Relaxed structures: Cmcm InVO4(001) on F-43m InP(110)

4 cells of InVO4(001) on 4 of InP(110), with [1-10] along [1-1-1]; the film is strained by +2.4% and −1.5% in the plane and −0.6% along its normal. The learned potential PET-MAD placed the film on the substrate, for up to three pairs of terminations. DFT then relaxed up to 6 Å on each side of the interface, with the rest of the substrate held and the rest of the film rigid, and the same atoms of each slab alone.

The interface (68 In, 96 O, 44 P and 24 V atoms), relaxed in r2SCAN+rVV10:
232
Lattice="8.3241 5.886 0 -8.3241 5.886 0 0 0 56" pbc="T T F"
P -2.083 4.235 6.715
P 2.079 4.235 6.715
P -2.083 10.121 6.715
P 2.079 10.121 6.715
In -4.165 5.468 7.375
In -0.003 5.468 7.375
In 4.159 5.468 7.375
In -0.003 11.354 7.375
In -2.079 2.93 8.935
In 2.084 2.93 8.935
In -2.079 8.816 8.935
In 2.084 8.816 8.935
P 0.002 1.466 9.035
P -4.16 7.352 9.035
P 0.002 7.352 9.035
P 4.164 7.352 9.035
P -2.08 4.383 11.069
P 2.082 4.383 11.069
In -4.16 5.865 11.129
In 0.002 5.865 11.129
In 4.164 5.865 11.129
P -2.08 10.269 11.069
P 2.082 10.269 11.069
In 0.002 11.752 11.129
P 0 1.472 13.175
In -2.081 2.943 13.175
In 2.081 2.943 13.175
P -4.162 7.357 13.175
P 0 7.358 13.175
P 4.162 7.357 13.175
In -2.081 8.829 13.175
In 2.081 8.829 13.175
In 0 0 15.256
P -6.243 4.414 15.256
P -2.081 4.415 15.256
P 2.081 4.415 15.256
P 6.243 4.414 15.256
In -4.162 5.886 15.256
In 0 5.886 15.256
In 4.162 5.886 15.256
P 0 1.472 17.337
In -2.081 2.943 17.337
In 2.081 2.943 17.337
P -4.162 7.357 17.337
P 0 7.358 17.337
P 4.162 7.357 17.337
In -2.081 8.829 17.337
In 2.081 8.829 17.337
In 0 0 19.418
P -6.243 4.414 19.418
P -2.081 4.415 19.418
P 2.081 4.415 19.418
P 6.243 4.414 19.418
In -4.162 5.886 19.418
In 0 5.886 19.418
In 4.162 5.886 19.418
P 0 1.472 21.499
In -2.081 2.943 21.499
In 2.081 2.943 21.499
P -4.162 7.357 21.499
P 0 7.358 21.499
P 4.162 7.357 21.499
In -2.081 8.829 21.499
In 2.081 8.829 21.499
P -2.101 4.43 23.548
P 2.047 4.525 23.483
In 0.022 11.7 23.515
In -4.181 5.899 23.581
In 4.207 5.853 23.57
In -0.049 5.961 23.639
P 2.11 10.233 23.637
P -2.051 10.23 23.678
P 0.035 1.554 25.45
In -2.181 2.772 25.485
In 2.07 3.102 25.54
P -4.163 7.566 25.546
P 4.13 7.175 25.743
P 0.035 7.316 25.839
In 2.128 8.817 25.816
In -1.977 8.893 25.935
P -2.414 4.643 27.21
In -4.622 5.984 27.407
In -8.082 6.005 27.508
In -0.019 5.432 27.632
P 2.13 4.178 27.852
In 4.157 5.725 27.91
P 2.043 10.123 27.96
P 6.525 4.615 28.062
In 1.385 1.974 29.187
O -4.832 7.136 29.299
O 3.696 7.149 29.374
O -1.232 9.836 29.402
In -2.692 3.952 29.507
O -0.61 4.472 29.655
O -3.164 5.469 30.933
O -7.556 5.646 30.931
V -4.06 7.014 30.889
V -0.088 10.05 30.888
V 4.348 7.095 30.957
O 0.939 8.732 31.041
O -2.914 2.683 31.08
O 1.075 2.744 31.12
O 5.197 5.656 31.106
V 0.219 4.306 31.181
O -3.119 8.359 31.169
O 1.238 5.615 31.253
O -5.18 6.965 32.1
O 3.275 7.238 32.209
O -0.98 10.044 32.28
O -0.866 4.276 32.43
In 1.088 1.153 32.594
In 5.274 4.115 32.584
In 1.19 7.251 32.581
In -2.983 4.165 32.696
O -0.989 1.244 32.906
O 3.204 4.149 32.904
O -5.092 4.171 32.906
O -0.919 7.137 32.912
O 1.338 2.64 34.247
O -2.866 2.725 34.29
V 2.253 4.177 34.27
O -2.834 5.614 34.272
O 5.491 5.584 34.266
O -7.009 5.681 34.255
O 1.358 5.712 34.254
V -1.886 7.129 34.26
V 6.404 7.098 34.282
O -2.844 8.62 34.27
O 1.336 8.567 34.281
V 2.272 10.069 34.264
O -0.949 1.248 35.627
O -5.111 4.191 35.627
O 3.213 4.191 35.627
O -0.949 7.134 35.627
In 1.162 1.224 35.903
In -3 4.167 35.903
In 5.324 4.167 35.903
In 1.162 7.11 35.903
O -0.889 4.147 36.177
O -5.051 7.09 36.177
O 3.273 7.091 36.177
O -0.889 10.034 36.177
O 1.006 2.664 37.548
O -3.185 2.754 37.546
V 0.058 4.171 37.547
O -3.156 5.607 37.548
O 5.168 5.608 37.548
O -7.347 5.697 37.546
O 0.977 5.697 37.546
V -4.104 7.114 37.547
V 4.22 7.114 37.547
O -3.185 8.64 37.546
O 1.007 8.55 37.548
V 0.058 10.057 37.547
O -0.889 4.149 38.917
O -5.051 7.092 38.917
O 3.273 7.092 38.917
O -0.889 10.035 38.917
In 1.162 1.224 39.192
In -3 4.167 39.192
In 5.324 4.167 39.192
In 1.162 7.111 39.192
O -0.95 1.245 39.467
O -5.112 4.188 39.467
O 3.212 4.188 39.467
O -0.95 7.131 39.467
O 1.348 2.638 40.837
O -2.845 2.728 40.837
V 2.265 4.163 40.837
O -2.814 5.581 40.837
O 5.51 5.581 40.837
O -7.007 5.671 40.837
O 1.317 5.671 40.837
V -1.897 7.106 40.837
V 6.427 7.106 40.837
O 1.348 8.524 40.837
O -2.845 8.614 40.837
V 2.265 10.049 40.837
O -0.949 1.248 42.207
O -5.111 4.191 42.207
O 3.213 4.191 42.207
O -0.949 7.134 42.207
In 1.162 1.224 42.483
In -3 4.167 42.483
In 5.324 4.167 42.483
In 1.162 7.11 42.483
O -0.889 4.147 42.757
O -5.051 7.09 42.757
O 3.273 7.091 42.757
O -0.889 10.034 42.757
O -3.172 2.718 44.083
O 0.963 2.653 44.145
V 0.026 4.149 44.143
O -3.199 5.596 44.145
O 5.178 5.579 44.108
O -7.334 5.661 44.083
V -4.136 7.092 44.143
V 4.246 7.106 44.1
O 1.016 8.522 44.108
V 0.084 10.049 44.1
O 0.973 5.697 44.16
O -3.189 8.64 44.16
O -0.962 4.213 45.466
O 3.325 7.062 45.487
O -5.124 7.156 45.466
O -0.837 10.005 45.487
In 5.41 4.194 45.707
In 1.248 7.137 45.707
In 1.095 1.143 45.858
In -3.067 4.086 45.858
O -0.945 1.246 46.008
O -5.107 4.189 46.008
O 3.389 4.211 46.565
O -0.773 7.154 46.565
O 1.135 2.869 47.219
O -3.027 5.812 47.219
O -2.876 2.675 47.347
O -7.037 5.618 47.347
O 5.628 5.536 47.438
O 1.466 8.479 47.438
V -1.833 1.333 47.464
V -5.995 4.276 47.464
O 1.282 5.713 47.509
O -2.88 8.656 47.509
V 2.074 4.137 47.614
V -2.088 7.08 47.614
In 4.645 4.321 48.612
In 0.483 7.264 48.612
O -0.965 1.418 48.802
O -5.127 4.362 48.802
O 2.805 3.994 49.254
O -1.357 6.937 49.254

The strained slab of Cmcm InVO4(001) alone (24 In, 96 O and 24 V atoms), relaxed in r2SCAN+rVV10:
144
Lattice="8.3241 5.886 0 -8.3241 5.886 0 0 0 33.6" pbc="T T F"
O -4.662 7.201 6.768
O 4.215 7.967 6.87
O -0.91 4.13 7.029
O -0.882 9.889 7.148
In -2.849 3.626 7.233
In 1.765 1.277 7.386
O -3.218 5.333 8.445
V -3.914 6.982 8.375
V 0.049 4.256 8.5
O 0.996 5.615 8.548
O 5.113 5.657 8.531
O -7.513 5.82 8.498
V 4.407 7.169 8.491
V -0.028 10.028 8.493
O 1.014 2.733 8.598
O 1.041 8.709 8.668
O -2.968 8.253 8.794
O -2.793 2.522 9.068
O -5.237 7.008 9.412
O 3.185 7.144 9.597
O -0.878 4.29 9.867
O -0.965 10.1 9.921
In 5.341 4.185 10.106
In 1.144 7.185 10.073
In 1.085 1.216 10.292
In -2.953 4.189 10.359
O -0.968 1.245 10.545
O 3.272 4.141 10.488
O -5.066 4.194 10.515
O -0.927 7.107 10.518
V 2.305 4.202 11.844
O 1.395 5.716 11.803
O -2.853 2.743 11.946
O 1.371 2.665 11.853
O -2.84 5.643 11.89
O 5.475 5.614 11.875
O -6.974 5.697 11.867
V 6.401 7.11 11.901
V -1.882 7.16 11.869
O 1.382 8.537 11.859
O -2.827 8.646 11.859
V 2.284 10.052 11.864
O -0.938 1.261 13.232
O -5.1 4.204 13.232
O 3.224 4.204 13.232
O -0.938 7.147 13.232
In 1.173 1.237 13.509
In -2.989 4.18 13.509
In 5.335 4.18 13.509
In 1.173 7.123 13.509
O -0.877 4.16 13.783
O -5.039 7.103 13.783
O 3.285 7.103 13.783
O -0.877 10.046 13.783
O 1.018 2.677 15.154
O -3.174 2.767 15.152
V 0.07 4.184 15.153
O -3.144 5.62 15.154
O 5.18 5.62 15.154
O -7.336 5.71 15.152
O 0.988 5.71 15.152
V -4.093 7.127 15.153
V 4.232 7.127 15.153
O 1.018 8.563 15.154
O -3.174 8.653 15.152
V 0.07 10.07 15.153
O -0.878 4.162 16.523
O -5.04 7.104 16.523
O 3.284 7.105 16.523
O -0.878 10.047 16.523
In 1.173 1.237 16.798
In -2.989 4.18 16.798
In 5.335 4.18 16.798
In 1.173 7.123 16.798
O -0.939 1.258 17.073
O -5.101 4.201 17.073
O 3.223 4.201 17.073
O -0.939 7.144 17.073
O -2.833 2.741 18.443
O 1.359 2.651 18.443
V 2.276 4.176 18.443
O -2.803 5.594 18.443
O 5.521 5.594 18.443
O -6.995 5.684 18.443
O 1.329 5.684 18.443
V -1.886 7.119 18.443
V 6.439 7.119 18.443
O 1.359 8.537 18.443
O -2.833 8.627 18.443
V 2.276 10.062 18.443
O -0.938 1.261 19.813
O -5.1 4.204 19.813
O 3.224 4.204 19.813
O -0.938 7.147 19.813
In 1.173 1.237 20.089
In -2.989 4.18 20.089
In 5.335 4.18 20.089
In 1.173 7.123 20.089
O -0.877 4.16 20.363
O -5.039 7.103 20.363
O 3.285 7.103 20.363
O -0.877 10.046 20.363
O -3.16 2.731 21.689
V 0.037 4.162 21.749
O 5.189 5.592 21.714
O -7.322 5.674 21.689
V -4.125 7.105 21.749
V 4.257 7.119 21.706
O 1.027 8.535 21.714
V 0.095 10.062 21.706
O 0.974 2.666 21.751
O -3.188 5.609 21.751
O 0.984 5.71 21.766
O -3.178 8.653 21.766
O -0.951 4.226 23.072
O 3.337 7.075 23.093
O -5.113 7.169 23.072
O -0.825 10.018 23.093
In 5.421 4.207 23.313
In 1.259 7.15 23.313
In 1.107 1.156 23.464
In -3.055 4.099 23.464
O -0.933 1.259 23.614
O -5.095 4.202 23.614
O 3.4 4.224 24.171
O -0.762 7.167 24.171
O 1.146 2.882 24.825
O -3.016 5.825 24.825
O -2.864 2.688 24.953
O 5.639 5.548 25.044
O -7.026 5.631 24.953
O 1.477 8.492 25.044
V -1.821 1.346 25.07
V -5.983 4.289 25.07
O 1.293 5.726 25.115
O -2.869 8.669 25.115
V 2.085 4.15 25.22
V -2.077 7.093 25.22
In 4.657 4.334 26.218
In 0.495 7.277 26.218
O -0.954 1.431 26.408
O -5.116 4.374 26.408
O 2.817 4.007 26.86
O -1.345 6.95 26.86
